Relaxed structures from a DFT study of these cases:
- an O vacancy with added 2 H near the interface of amorphous Al2O3 on amorphous InGaZn4O7
- an O vacancy near the interface of amorphous Al2O3 on amorphous InGaZn4O7

They can include metastable forms and reference structures, such as a clean host or a free molecule. Learned potentials proposed many of the starting structures, and made any amorphous part.

A periodic cell (Al52Ga11H2In11O154Zn44), relaxed in HSE06:
274
Lattice="11 0 0 0 11 0 0 0 25.5228" pbc="T T T"
Zn 0.575 1.025 0.085
Al 3.883 1.427 0.05
H 9.556 3.549 0.168
Zn 2.979 4.263 0.181
O 8.443 7.537 0.219
Zn 2.138 7.108 0.427
Zn 5.135 8.682 0.384
Ga 6.81 0.437 0.523
O 5.797 4.224 0.485
Al 10.97 4.216 0.528
In 7.297 5.659 0.615
O 7.083 9.648 0.563
O 3.239 8.88 0.772
Zn 10.208 7.119 0.96
Zn 8.778 2.404 1.279
O 2.924 5.673 1.423
O 6.016 7.202 1.473
O 4.061 1.918 1.743
O 10.577 1.552 1.795
O 6.998 1.387 2.088
O 0.893 7.562 2.093
In 7.787 8.402 2.133
O 7.905 4.083 2.15
In 5.828 3.224 2.349
O 0.084 4.411 2.287
Zn 4.455 6.477 2.37
O 9.066 6.71 2.643
Zn 2.423 8.92 2.639
Zn 1.446 5.74 2.741
Zn 10.801 10.902 2.78
O 9.561 9.43 2.91
Ga 3.133 0.955 3.031
O 1.76 10.694 2.981
Zn 0.419 2.672 3.26
O 4.875 4.892 3.379
O 3.818 7.902 3.625
O 6.988 9.552 3.627
In 9.089 4.833 3.698
Zn 10.518 7.797 3.666
O 4.487 0.013 3.834
Zn 6.394 0.648 3.824
O 2.278 2.403 3.877
O 5.655 2.539 4.389
Zn 5.307 8.961 4.438
O 2.045 5.461 4.566
Ga 8.692 10.021 4.558
In 3.499 3.84 4.705
O 10.338 0.167 4.785
O 10.282 3.328 4.775
Zn 5.784 5.742 4.875
O 0.974 8.364 4.899
Zn 2.673 7.322 5.128
O 10.056 6.212 5.159
O 7.634 5.051 5.269
O 7.726 0.405 5.351
Zn 0.988 10.299 5.358
O 6.397 7.383 5.6
O 9.039 8.557 5.627
Zn 4.314 0.492 5.712
In 0.463 4.782 5.826
Zn 9.491 1.577 5.917
Ga 8.171 6.856 5.927
O 4.718 4.622 6.132
O 2.472 0.221 6.233
In 6.521 3.234 6.202
O 5.107 9.749 6.204
O 1.907 3.569 6.726
In 10.775 7.876 6.658
O 3.307 7.736 6.89
Zn 6.67 10.808 6.9
O 5.421 1.462 7.031
Zn 1.592 1.654 7.078
O 8.237 2.438 7.155
Zn 5.407 8.153 7.262
O 0.759 9.495 7.435
Zn 2.852 9.594 7.448
O 0.646 6.138 7.503
O 10.762 1.483 7.606
O 8.823 6.988 7.734
Zn 4.744 5.103 8.012
O 6.323 4.043 8.216
Zn 2.406 6.784 8.277
O 6.796 9.623 8.429
Zn 4.283 1.184 8.584
Zn 9.744 2.856 8.559
Ga 2.029 3.835 8.58
O 5.647 6.753 8.558
Zn 0.074 10.835 8.648
Zn 7.031 2.351 8.806
O 2.616 2.121 8.939
Zn 7.349 5.635 8.883
O 3.883 10.304 8.945
Zn 10.308 5.719 9.004
O 3.179 5.119 9.161
In 8.364 8.533 9.191
O 8.842 4.479 9.341
O 0.446 3.997 9.456
O 9.542 10.151 9.7
O 5.723 1.403 9.945
O 2.372 7.756 9.88
O 8.592 2.051 10.084
Zn 5.722 10.234 10.081
O 10.466 7.15 10.29
O 1.204 10.97 10.254
O 7.563 7.087 10.428
Zn 5.55 7.28 10.416
In 2.875 9.62 10.705
Ga 8.59 0.383 10.833
In 2.166 1.693 11.004
Ga 8.444 3.683 11.112
Ga 1.103 7.284 11.087
O 6.624 3.904 11.342
Zn 3.485 5.105 11.261
O 4.785 8.846 11.253
O 7.217 10.35 11.336
Ga 5.432 2.473 11.399
Zn 0.426 4.4 11.418
Zn 10.817 10.009 11.414
O 3.734 3.184 11.544
O 3.501 0.318 11.824
O 9.613 4.939 11.847
Zn 9.001 6.961 11.752
O 4.955 6.148 11.953
O 1.715 5.782 12.055
O 1.209 8.835 12.059
O 9.806 0.447 12.183
O 0.749 2.655 12.169
O 9.402 8.666 12.653
Zn 6.476 5.297 12.774
O 8.451 2.637 12.885
Zn 4.719 7.847 12.989
Zn 7.736 9.58 13.03
O 5.651 1.614 13.123
Ga 10.189 2.002 13.143
Al 4.135 0.536 13.423
O 7.993 6.239 13.611
Zn 0.008 8.601 13.698
Zn 9.661 5.295 13.802
O 2.99 7.546 13.876
Zn 4.292 3.273 14.045
Al 1.991 6.085 14.026
Ga 7.106 2.425 14.112
O 6.32 8.307 14.113
Zn 1.578 2.677 14.159
O 2.717 4.446 14.218
O 0.203 6.681 14.208
O 3.207 1.666 14.286
O 6.16 4.065 14.321
O 4.213 9.981 14.328
O 0.201 1.247 14.42
O 10.521 3.725 14.36
O 7.189 10.608 14.613
O 1.219 9.64 14.849
Al 2.834 8.931 14.941
Al 7.553 7.312 14.97
Al 5.762 9.747 15.257
Al 0.341 0.009 15.568
O 7.762 1.867 15.757
O 9.019 7.837 15.825
Al 8.09 0.165 15.987
Al 5.855 4.762 16.045
O 4.335 5.718 15.991
O 1.791 6.02 15.96
Al 0.155 6.715 16.034
O 9.688 10.429 15.958
Al 10.736 3.78 16.079
Al 2.943 4.459 16.125
O 1.475 3.272 16.227
O 4.561 3.26 16.155
O 6.864 6.342 16.254
O 5.294 0.155 16.54
O 10.045 5.422 16.518
O 3.152 8.426 16.584
O 6.296 8.872 16.702
O 7.341 4.129 16.935
O 0.299 8.188 17.05
Al 9.703 8.966 16.956
O 0.872 0.554 17.066
Al 4.807 1.78 17.095
O 9.828 2.845 17.177
Al 8.444 5.411 17.438
Al 3.482 6.515 17.393
Al 1.591 2.02 17.503
Al 7.933 2.54 17.502
O 7.683 10.957 17.715
Al 6.386 7.468 17.822
Al 1.881 8.664 17.818
O 3.246 1.524 17.908
O 3.018 4.766 17.895
Al 6.016 10.234 17.972
O 6.141 2.313 18.19
O 4.998 6.546 18.417
O 7.77 6.627 18.573
O 2.397 7.224 18.615
O 9.429 9.393 18.651
O 2.145 10.044 18.835
O 1.053 2.976 18.876
O 8.771 1.861 19.02
Al 10.155 3.057 19.016
O 9.098 4.536 18.966
O 5.916 8.816 19.084
Al 8.878 0.104 19.222
Al 3.254 0.349 19.236
O 5.009 0.109 19.308
Al 2.462 4.226 19.451
Al 5.686 3.091 19.692
O 3.893 3.143 19.994
O 6.406 4.687 20.003
O 1.079 5.338 20.017
Al 9.928 8.418 20.023
Al 8.182 5.567 20.074
Al 5.143 5.922 20.063
O 0.657 8.408 20.12
O 10.583 0.219 20.294
Al 1.966 6.99 20.319
Al 1.109 10.13 20.424
O 9.43 6.841 20.465
O 7.693 10.84 20.537
O 3.492 5.643 20.582
Al 4.936 8.656 20.558
Al 6.037 0.344 20.839
O 2.361 0.447 20.776
O 10.458 3.028 20.847
O 3.207 8.38 20.975
O 5.784 2.054 21.112
O 5.759 7.173 21.182
Al 0.486 4.364 21.31
O 9.282 9.05 21.542
Al 10.627 1.46 21.631
O 5.235 9.987 21.65
Al 4.081 2.674 21.758
O 2.17 3.706 21.876
O 8.329 5.413 21.898
O 1.757 6.669 22.149
Al 9.034 7.239 22.172
Al 8.39 10.466 22.196
O 0.921 10.017 22.339
Al 3.235 5.389 22.439
O 9.141 1.139 22.516
Al 2.283 0.348 22.572
O 4.581 4.155 22.618
O 3.857 1.201 22.772
Al 2.817 8.121 22.752
O 0.949 1.659 22.918
O 6.812 0.257 22.973
O 0.042 4.635 22.993
Al 5.831 7.202 23.037
O 7.615 7.598 23.138
O 4.073 6.917 23.16
O 10.411 7.469 23.303
Al 7.689 4.851 23.35
Al 5.078 10.537 23.382
Al 7.78 1.649 23.536
Al 1.372 3.433 23.518
Al 10.704 9.279 23.537
O 3.248 9.85 23.479
O 7.017 3.235 23.556
Al 0.735 6.26 23.662
O 8.96 9.801 23.847
O 2.292 5.054 24.019
O 6.217 5.646 23.955
O 5.786 8.82 24.066
Al 5.403 3.955 24.219
O 1.753 7.957 24.285
Al 7.718 8.735 24.544
H 8.57 5.1 24.745
O 3.998 2.962 24.787
Al 2.214 9.719 25.026
O 0.43 10.048 25.018
O 5.193 0.343 25.102
O 8.122 1.399 25.224
O 1.099 3.089 25.293
O 2.449 0.474 25.45
O 0.214 5.854 25.431

A periodic cell (Al52Ga11In11O155Zn44), relaxed in r2SCAN:
273
Lattice="11 0 0 0 11 0 0 0 25.5228" pbc="T T T"
O 8.353 7.527 0.148
Al 3.717 1.478 0.171
O 2.336 0.432 0.299
Al 10.725 4.385 0.377
In 7.192 5.592 0.446
Zn 2.167 7.059 0.386
Ga 6.717 0.52 0.546
Zn 5.059 8.655 0.486
O 5.596 4.25 0.618
O 7.086 9.742 0.647
O 3.176 8.867 0.818
Zn 10.143 7.165 0.881
O 2.99 5.674 1.391
Zn 8.648 2.337 1.466
O 5.985 7.212 1.503
O 10.441 1.563 1.81
O 4.047 1.978 1.821
O 0.86 7.55 2.075
O 6.93 1.386 2.158
O 7.842 4.004 2.182
O 10.921 4.419 2.157
In 7.733 8.372 2.157
Zn 4.442 6.471 2.415
In 5.751 3.245 2.45
Zn 1.423 5.65 2.586
O 9.06 6.725 2.602
Zn 2.344 8.883 2.658
Zn 10.717 10.933 2.796
Ga 3.058 0.947 3.022
O 9.526 9.413 2.971
O 1.675 10.663 3.12
Zn 0.359 2.727 3.177
O 4.825 4.914 3.489
Zn 10.545 7.77 3.598
O 3.781 7.902 3.645
In 9.025 4.865 3.663
O 6.954 9.507 3.702
Zn 6.362 0.548 3.809
O 4.435 10.961 3.782
O 2.174 2.4 3.861
Zn 5.207 8.998 4.444
O 5.469 2.462 4.495
O 1.936 5.459 4.486
Ga 8.681 10.005 4.623
O 10.243 3.372 4.74
In 3.405 3.84 4.745
O 10.319 0.173 4.824
Zn 5.712 5.804 4.949
O 0.972 8.382 4.855
Zn 2.634 7.266 5.104
O 9.966 6.3 5.168
Zn 1.097 10.368 5.198
O 7.682 0.422 5.347
O 7.576 5.045 5.272
Zn 4.402 0.671 5.629
O 6.4 7.409 5.658
In 0.381 4.835 5.814
Zn 9.475 1.608 5.883
O 8.969 8.651 5.855
Ga 8.171 6.862 5.983
O 2.548 0.329 6.15
In 6.497 3.278 6.199
O 4.654 4.638 6.181
O 5.001 9.791 6.225
In 10.818 7.979 6.62
O 1.877 3.62 6.686
O 3.315 7.696 6.854
Zn 6.661 10.774 6.886
Zn 1.574 1.688 6.981
O 5.497 1.46 7.102
O 8.254 2.485 7.131
Zn 5.426 8.161 7.27
Zn 3.005 9.645 7.266
O 0.902 9.544 7.391
O 0.599 6.202 7.511
O 10.773 1.532 7.58
O 8.744 6.881 7.814
Zn 4.708 5.101 8.044
O 6.288 4.025 8.25
Zn 2.388 6.836 8.266
O 6.789 9.565 8.388
Zn 9.735 2.897 8.514
Ga 2.012 3.864 8.542
Zn 0.117 10.857 8.533
Zn 4.269 1.186 8.564
O 5.607 6.749 8.575
Zn 7.005 2.298 8.752
O 2.636 2.162 8.914
Zn 7.319 5.617 8.879
O 3.905 10.295 8.904
Zn 10.237 5.762 8.992
O 3.134 5.157 9.184
In 8.364 8.495 9.224
O 0.424 4.029 9.414
O 8.819 4.46 9.355
O 9.612 10.136 9.629
O 2.235 7.763 9.896
O 5.732 1.335 9.951
O 8.607 2.009 10.046
Zn 5.701 10.188 10.012
O 1.245 0.009 10.172
O 10.3 7.168 10.385
Zn 5.526 7.258 10.424
O 7.51 7.063 10.477
In 2.872 9.603 10.624
Ga 8.591 0.326 10.72
In 2.203 1.723 10.978
Ga 8.44 3.633 11.089
Ga 0.984 7.272 11.111
Zn 3.454 5.109 11.227
O 4.754 8.832 11.233
O 7.279 10.187 11.192
O 6.618 3.853 11.296
Zn 10.934 10.173 11.315
Ga 5.45 2.419 11.394
Zn 0.428 4.337 11.371
O 3.756 3.181 11.566
O 3.458 0.271 11.804
O 9.634 4.846 11.835
Zn 8.877 6.904 11.841
O 1.67 5.764 12.03
O 4.919 6.125 11.964
O 0.666 2.561 12.117
O 0.996 8.823 12.094
O 9.671 0.263 12.225
Zn 6.425 5.208 12.722
O 8.413 2.541 12.888
Zn 4.733 7.845 12.985
Zn 7.677 9.803 13.012
O 5.637 1.523 13.106
Ga 10.132 1.892 13.123
Al 4.081 0.518 13.405
O 8.977 8.382 13.351
O 7.977 6.057 13.535
Zn 10.866 8.591 13.709
Zn 9.703 5.191 13.76
O 2.975 7.549 13.816
Zn 4.26 3.258 13.944
Al 1.992 6.071 13.976
O 6.305 8.444 14.032
Zn 1.497 2.65 14.14
O 3.139 1.68 14.21
Ga 7.094 2.313 14.169
O 2.69 4.425 14.172
O 0.2 6.646 14.197
O 6.138 3.978 14.254
O 0.152 1.137 14.387
O 10.543 3.636 14.376
O 4.169 10.01 14.367
Al 7.723 7.474 14.619
O 7.185 10.758 14.66
O 1.173 9.562 14.838
Al 2.813 8.906 14.921
Al 5.753 9.821 15.247
Al 0.303 10.925 15.569
O 7.819 1.941 15.864
Al 5.891 4.816 15.905
O 4.341 5.705 15.924
O 1.844 6.009 15.946
O 6.827 6.465 15.918
Al 0.221 6.69 16.023
O 8.976 7.622 16.025
O 9.646 10.331 16.006
Al 8.099 0.223 16.1
O 4.566 3.254 16.094
Al 10.761 3.763 16.101
Al 2.983 4.404 16.071
O 1.5 3.234 16.216
O 10.098 5.403 16.481
O 5.324 0.234 16.574
O 3.15 8.374 16.559
O 6.247 8.94 16.687
O 7.445 4.332 16.809
Al 8.345 5.896 16.82
O 0.913 0.491 17.032
Al 9.686 8.89 17.043
Al 4.874 1.863 17.121
O 0.31 8.157 17.055
O 9.927 2.838 17.25
Al 3.469 6.482 17.321
Al 1.618 1.963 17.477
Al 8.074 2.815 17.582
O 3.045 4.724 17.85
Al 6.303 7.545 17.757
Al 1.901 8.615 17.821
O 7.689 10.885 17.796
O 3.296 1.551 17.921
Al 6.007 10.275 18.002
O 6.22 2.507 18.182
O 7.78 6.686 18.336
O 5.021 6.49 18.352
O 2.417 7.155 18.598
O 9.423 9.323 18.733
O 2.23 10.004 18.805
O 1.117 2.891 18.894
O 8.845 1.792 19.053
Al 10.223 2.991 19.126
O 9.055 4.341 19.118
O 5.814 8.819 19.065
Al 3.312 0.346 19.226
Al 8.889 0.052 19.275
O 5.085 0.194 19.362
Al 2.463 4.142 19.363
Al 5.739 3.172 19.714
Al 8.142 5.623 19.748
O 3.942 3.212 20.034
O 0.659 8.289 20.039
O 6.45 4.815 20.116
O 1.143 5.208 20.08
Al 5.115 6.022 20.06
Al 9.936 8.381 20.122
O 10.709 0.125 20.32
Al 1.992 6.925 20.314
Al 1.232 10.003 20.408
O 9.121 6.889 20.548
O 3.505 5.72 20.642
Al 4.9 8.73 20.593
O 7.719 10.751 20.614
O 2.432 0.396 20.755
O 3.156 8.466 20.933
Al 6.093 0.4 20.95
O 10.61 2.933 20.965
O 5.903 2.155 21.131
O 5.719 7.238 21.203
Al 0.663 4.248 21.446
Al 10.763 1.328 21.681
O 9.524 9.1 21.688
O 5.231 10.024 21.718
Al 4.171 2.769 21.818
O 2.299 3.681 22.093
O 1.718 6.704 22.146
Al 8.876 7.272 22.297
O 1.14 9.744 22.287
Al 8.379 10.373 22.284
O 8.187 5.553 22.404
Al 2.419 0.316 22.53
O 4.846 4.306 22.528
Al 3.303 5.53 22.515
O 9.27 1.01 22.559
O 3.985 1.228 22.704
Al 2.647 8.306 22.716
O 1.106 1.491 22.939
Al 6.563 4.696 22.867
O 10.844 4.788 22.932
O 6.827 0.339 22.991
O 7.48 8.092 22.956
O 4.007 7.127 23.149
Al 5.765 7.465 23.104
O 7.712 3.337 23.205
Al 9.145 4.473 23.413
O 10.315 7.442 23.375
Al 7.933 1.632 23.548
Al 10.665 9.267 23.457
Al 5.059 10.664 23.458
O 3.241 9.991 23.592
Al 0.766 6.369 23.689
Al 1.796 3.251 23.849
O 6.245 5.97 24.049
O 8.962 9.864 23.962
O 2.339 5.144 24.067
O 5.703 8.978 24.215
O 1.701 8.019 24.298
Al 7.662 8.863 24.619
O 3.247 2.842 24.755
O 0.398 10.134 24.895
O 5.115 0.527 25.13
O 0.479 3.035 25.069
Al 2.154 9.768 25.113
O 9.081 4.578 25.188
O 8.049 1.524 25.279
O 0.328 5.981 25.436
Zn 0.43 1.056 25.506
Zn 3.808 4.563 25.485
